Relaxed crystal structures

Nb2C (Pnma), relaxed in r2SCAN+rVV10:
{"group": "Pnma", "cell": {"a": 10.953, "b": 3.087, "c": 4.966}, "sites": [["Nb", "4c", 0.046, 0.25, 0.2466], ["Nb", "4c", 0.2033, 0.25, 0.7344], ["C", "4c", 0.3757, 0.25, 0.4901]]}

K3ScSb2 (Ibam), relaxed in r2SCAN+rVV10:
{"group": "Ibam", "cell": {"a": 8.259, "b": 15.762, "c": 7.222}, "sites": [["K", "4a", 0, 0, 0.25], ["K", "8j", 0.2102, 0.3168, 0], ["Sc", "4b", 0.5, 0, 0.25], ["Sb", "8j", 0.1934, 0.5998, 0]]}

HfAl2Ge (I4/mmm), relaxed in r2SCAN+rVV10:
{"group": "I4/mmm", "cell": {"a": 3.854, "c": 9.033}, "sites": [["Hf", "2a", 0, 0, 0], ["Al", "4d", 0, 0.5, 0.25], ["Ge", "2b", 0, 0, 0.5]]}

La5Sb4S (R-3m), relaxed in r2SCAN+rVV10:
{"group": "R-3m", "cell": {"a": 4.535, "c": 55.207}, "sites": [["S", "3a", 0, 0, 0], ["La", "6c", 0, 0, 0.0976], ["Sb", "6c", 0, 0, 0.2014], ["La", "6c", 0, 0, 0.3043], ["Sb", "6c", 0, 0, 0.3959], ["La", "3b", 0, 0, 0.5]]}

HfAl2Ge (I-4m2), relaxed in r2SCAN+rVV10:
{"group": "I-4m2", "cell": {"a": 3.912, "c": 8.68}, "sites": [["Hf", "2a", 0, 0, 0], ["Al", "2b", 0, 0, 0.5], ["Al", "2c", 0, 0.5, 0.25], ["Ge", "2d", 0, 0.5, 0.75]]}
